Relaxed structures: Al0.1875Ga0.8125N/Al0.75Ga0.25N on Al0.75Ga0.25N(0001)

Each layer is strained to the substrate's lattice, and an alloy is one quasirandom cell.

Bulk Al0.1875Ga0.8125N, strained in its (0001) plane (Al0.1875Ga0.8125N), relaxed in r2SCAN+rVV10:
{"group": "Cm", "cell": {"a": 10.815, "b": 6.244, "c": 10.364, "beta": 90.0}, "sites": [["Al", "2a", 0.1673, 0, 0.6262], ["Al", "2a", 0.3333, 0, 0.8741], ["Al", "2a", 0.3335, 0.5, 0.8753], ["Ga", "2a", 0.1667, 0.5, 0.1237], ["Ga", "2a", 0.1669, 0, 0.1235], ["Ga", "2a", 0.1673, 0.5, 0.6255], ["Ga", "2a", 0.3328, 0, 0.3755], ["Ga", "2a", 0.3336, 0.5, 0.3744], ["Ga", "4b", 0.0835, 0.2488, 0.3757], ["Ga", "4b", 0.0835, 0.2496, 0.8737], ["Ga", "4b", 0.416, 0.2499, 0.6266], ["Ga", "4b", 0.4164, 0.2496, 0.1223], ["N", "2a", 0.1669, 0.5, 0.438], ["N", "2a", 0.167, 0, 0.4438], ["N", "2a", 0.1701, 0.5, 0.9358], ["N", "2a", 0.1705, 0, 0.9362], ["N", "2a", 0.3295, 0, 0.6915], ["N", "2a", 0.3333, 0.5, 0.6936], ["N", "2a", 0.3334, 0, 0.188], ["N", "2a", 0.3336, 0.5, 0.187], ["N", "4b", 0.083, 0.2496, 0.1875], ["N", "4b", 0.0851, 0.2446, 0.6859], ["N", "4b", 0.4132, 0.2496, 0.9334], ["N", "4b", 0.4164, 0.25, 0.439]]}

A superlattice of the two layers (25 Al, 23 Ga and 48 N atoms), relaxed in r2SCAN:
96
Lattice="6.244 0 0 -3.122 5.4075 0 0 0 30.6365" pbc="T T T"
N 1.562 0.94 0.647
N 4.681 0.939 0.646
N 3.121 3.567 0.621
N 0 3.57 0.692
Al 0 1.793 1.274
Al 3.122 1.804 1.271
Ga -1.572 4.51 1.296
Ga 1.571 4.511 1.296
N -0.001 1.797 3.166
N 3.122 1.843 3.179
N -1.598 4.487 3.249
N 1.597 4.488 3.249
Ga 1.563 0.909 3.858
Ga 4.68 0.909 3.858
Ga -0.001 3.596 3.863
Al 3.121 3.595 3.862
N 1.561 0.903 5.813
N 4.682 0.903 5.813
N -0.001 3.6 5.819
N 3.121 3.599 5.762
Ga -0.001 1.799 6.48
Ga 3.121 1.807 6.47
Ga -1.569 4.502 6.464
Ga 1.567 4.502 6.464
N -0.001 1.799 8.433
N 3.121 1.802 8.423
N -1.564 4.508 8.426
N 1.563 4.508 8.426
Ga 1.562 0.902 9.097
Ga 4.68 0.902 9.097
Ga -0.001 3.605 9.087
Ga 3.121 3.603 9.089
N 0 3.568 11.045
N 3.121 3.564 11.039
N 1.563 0.938 11.066
N 4.68 0.938 11.066
Al -0.001 1.8 11.664
Al 3.122 1.803 11.674
Ga -1.564 4.504 11.685
Ga 1.563 4.504 11.685
N -0.001 1.802 13.556
N 3.122 1.844 13.575
N -1.596 4.486 13.64
N 1.595 4.486 13.641
Ga 1.563 0.91 14.248
Ga 4.681 0.909 14.25
Ga 0 3.596 14.264
Al 3.122 3.595 14.255
N 1.562 0.905 16.206
N 4.682 0.904 16.211
N 0 3.6 16.223
N 3.122 3.597 16.158
Al 0.001 1.796 16.796
Al 3.121 1.806 16.793
Al -1.57 4.505 16.776
Al 1.57 4.504 16.781
N 0.003 1.759 18.681
N 3.12 1.802 18.693
N -1.599 4.528 18.666
N 1.599 4.525 18.674
Al 1.562 0.898 19.299
Al 4.682 0.902 19.291
Ga -0.003 3.606 19.293
Al 3.126 3.604 19.289
N 1.562 0.897 21.206
N 4.684 0.937 21.187
N -0.033 3.588 21.237
N 3.159 3.588 21.179
Al 0.002 1.798 21.81
Al 3.123 1.805 21.798
Al -1.566 4.507 21.821
Ga 1.569 4.506 21.829
N 0.001 1.842 23.699
N 3.122 1.846 23.689
N -1.563 4.468 23.722
N 1.563 4.469 23.782
Ga 1.564 0.904 24.351
Ga 4.681 0.912 24.36
Al -0.006 3.604 24.356
Al 3.129 3.602 24.357
N 1.563 0.904 26.306
N 4.681 0.907 26.311
N -0.003 3.604 26.261
N 3.125 3.601 26.257
Al 0 1.806 26.878
Al 3.122 1.809 26.885
Al -1.563 4.504 26.869
Al 1.563 4.503 26.863
N 0.001 1.765 28.763
N 3.121 1.804 28.779
N -1.595 4.528 28.761
N 1.595 4.527 28.757
Al 1.563 0.905 29.381
Al 4.682 0.905 29.379
Ga 0.001 3.607 29.388
Al 3.122 3.604 29.372

A superlattice of the two layers (22 Al, 26 Ga and 48 N atoms), relaxed in r2SCAN:
96
Lattice="6.244 0 0 -3.122 5.4075 0 0 0 30.6365" pbc="T T T"
N -0.001 1.799 0.597
N 3.121 1.844 0.61
N -1.6 4.488 0.619
N 1.596 4.489 0.678
Ga 1.562 0.902 1.268
Ga 4.679 0.91 1.279
Ga -0.009 3.602 1.274
Al 3.128 3.601 1.274
N 1.561 0.901 3.218
N 4.682 0.905 3.225
N -0.003 3.604 3.225
N 3.125 3.603 3.17
Ga 0.001 1.802 3.881
Ga 3.121 1.809 3.873
Ga -1.568 4.504 3.874
Ga 1.568 4.503 3.867
N 0 1.801 5.83
N 3.121 1.803 5.822
N -1.564 4.509 5.829
N 1.563 4.508 5.825
Ga 1.562 0.904 6.495
Ga 4.681 0.904 6.492
Ga 0 3.605 6.484
Ga 3.121 3.603 6.487
N 0 3.568 8.438
N 3.121 3.565 8.433
N 1.563 0.939 8.459
N 4.68 0.939 8.457
Al -0.001 1.8 9.055
Al 3.122 1.803 9.064
Ga -1.563 4.505 9.076
Ga 1.563 4.505 9.076
N -0.001 1.802 10.944
N 3.122 1.843 10.961
N -1.595 4.485 11.027
N 1.594 4.486 11.027
Ga 1.563 0.91 11.629
Ga 4.68 0.909 11.633
Ga 0 3.596 11.647
Al 3.122 3.595 11.634
N 3.121 3.595 13.528
N 1.564 0.904 13.577
N 4.681 0.904 13.582
N 0.001 3.599 13.598
Ga 0.002 1.794 14.248
Ga 3.121 1.807 14.245
Ga -1.572 4.504 14.225
Ga 1.572 4.502 14.231
N 0.003 1.758 16.198
N 3.12 1.801 16.212
N -1.599 4.527 16.18
N 1.599 4.524 16.191
Al 1.563 0.898 16.803
Al 4.682 0.901 16.794
Ga -0.003 3.606 16.794
Al 3.126 3.603 16.792
N 1.562 0.897 18.705
N 4.684 0.937 18.684
N -0.033 3.588 18.735
N 3.159 3.587 18.678
Al 0.001 1.798 19.305
Al 3.123 1.805 19.293
Al -1.566 4.506 19.317
Ga 1.569 4.505 19.323
N 0 1.841 21.189
N 3.123 1.845 21.179
N -1.563 4.468 21.212
N 1.563 4.469 21.271
Ga 1.564 0.904 21.838
Al -0.006 3.603 21.841
Al 3.129 3.602 21.843
Ga 4.681 0.912 21.851
N -0.002 3.603 23.741
N 3.125 3.6 23.736
N 1.564 0.904 23.786
N 4.681 0.907 23.797
Al -1.563 4.503 24.343
Al 1.564 4.501 24.341
Al 0.002 1.806 24.358
Al 3.121 1.809 24.366
N 0.003 1.765 26.239
N -1.596 4.527 26.226
N 1.596 4.523 26.231
N 3.119 1.804 26.255
Al 4.682 0.903 26.843
Al 3.125 3.604 26.845
Al 1.563 0.9 26.854
Ga -0.002 3.607 26.857
N 4.682 0.94 28.733
N 3.158 3.586 28.728
N 1.563 0.899 28.754
N -0.034 3.589 28.796
Al 0.001 1.795 29.353
Al 3.122 1.806 29.351
Al -1.57 4.51 29.364
Ga 1.572 4.51 29.373
